Relaxed structures: Fdd2 Au2O3(100) on R-3m YOF(0001)

2 cells of Au2O3(100) on 4 of YOF(0001), with [001] along [1-210]; the film is strained by +2.0% and −1.6% in the plane and +0.0% along its normal. The learned potential PET-MAD placed the film on the substrate, for up to three pairs of terminations. DFT then relaxed up to 6 Å on each side of the interface, with the rest of the substrate held and the rest of the film rigid, and the same atoms of each slab alone.

The strained slab of Fdd2 Au2O3(100) alone (36 Au and 54 O atoms), relaxed in r2SCAN+rVV10:
90
Lattice="3.786 0 0 0 13.1152 0 0 0 35.84" pbc="T T F"
Au 2.828 0.007 6.986
Au 0.935 6.565 6.986
O 1.185 4.59 7.11
O 3.078 11.148 7.11
O 2.618 1.976 7.266
O 0.725 8.533 7.266
O 0.931 0.027 7.539
O 2.824 6.584 7.539
Au 2.465 4.85 8.626
Au 0.572 11.408 8.626
Au 1.373 1.714 8.763
Au 3.266 8.271 8.763
O 1.978 3.318 9.795
O 0.085 9.875 9.795
O 3.678 5.556 10.03
O 1.785 12.113 10.03
O 0.029 1.229 10.252
O 1.922 7.786 10.252
Au 3.355 2.882 11.27
Au 1.462 9.44 11.27
Au 2.428 6.17 11.412
Au 0.535 12.728 11.412
O 2.919 4.503 12.43
O 1.026 11.061 12.43
O 0.817 2.291 12.652
O 2.71 8.848 12.652
O 2.92 0.082 12.866
O 1.027 6.64 12.866
Au 0.53 4.967 13.881
Au 2.424 11.524 13.881
Au 3.37 1.689 14.054
Au 1.477 8.246 14.054
O 0.082 3.362 15.068
O 1.975 9.919 15.068
O 1.762 5.576 15.28
O 3.655 12.133 15.28
O 1.975 1.225 15.505
O 0.082 7.783 15.505
Au 1.478 2.897 16.521
Au 3.371 9.455 16.521
Au 0.53 6.175 16.684
Au 2.423 12.732 16.684
O 1.026 4.503 17.701
O 2.919 11.061 17.701
O 2.71 2.291 17.923
O 0.817 8.848 17.923
O 1.027 0.082 18.137
O 2.92 6.64 18.137
Au 2.424 4.967 19.151
Au 0.53 11.524 19.151
Au 1.477 1.689 19.325
Au 3.37 8.246 19.325
O 1.975 3.362 20.339
O 0.082 9.919 20.339
O 3.655 5.576 20.551
O 1.762 12.133 20.551
O 0.082 1.225 20.776
O 1.975 7.783 20.776
Au 3.371 2.897 21.791
Au 1.478 9.455 21.791
Au 2.423 6.175 21.954
Au 0.53 12.732 21.954
O 2.919 4.503 22.972
O 1.026 11.061 22.972
O 0.817 2.291 23.194
O 2.71 8.848 23.194
O 2.92 0.082 23.408
O 1.027 6.64 23.408
Au 0.541 4.971 24.434
Au 2.434 11.529 24.434
Au 3.348 1.705 24.575
Au 1.455 8.263 24.575
O 0.027 3.363 25.589
O 1.92 9.92 25.589
O 1.795 5.607 25.808
O 3.688 12.165 25.808
O 1.971 1.267 26.061
O 0.078 7.824 26.061
Au 1.361 2.862 27.094
Au 3.255 9.419 27.094
Au 0.559 6.281 27.219
Au 2.452 12.839 27.219
O 0.908 4.546 28.323
O 2.801 11.104 28.323
O 2.622 2.584 28.575
O 0.729 9.142 28.575
O 3.011 6.545 28.691
O 1.118 13.103 28.691
Au 2.806 4.559 28.906
Au 0.912 11.117 28.906
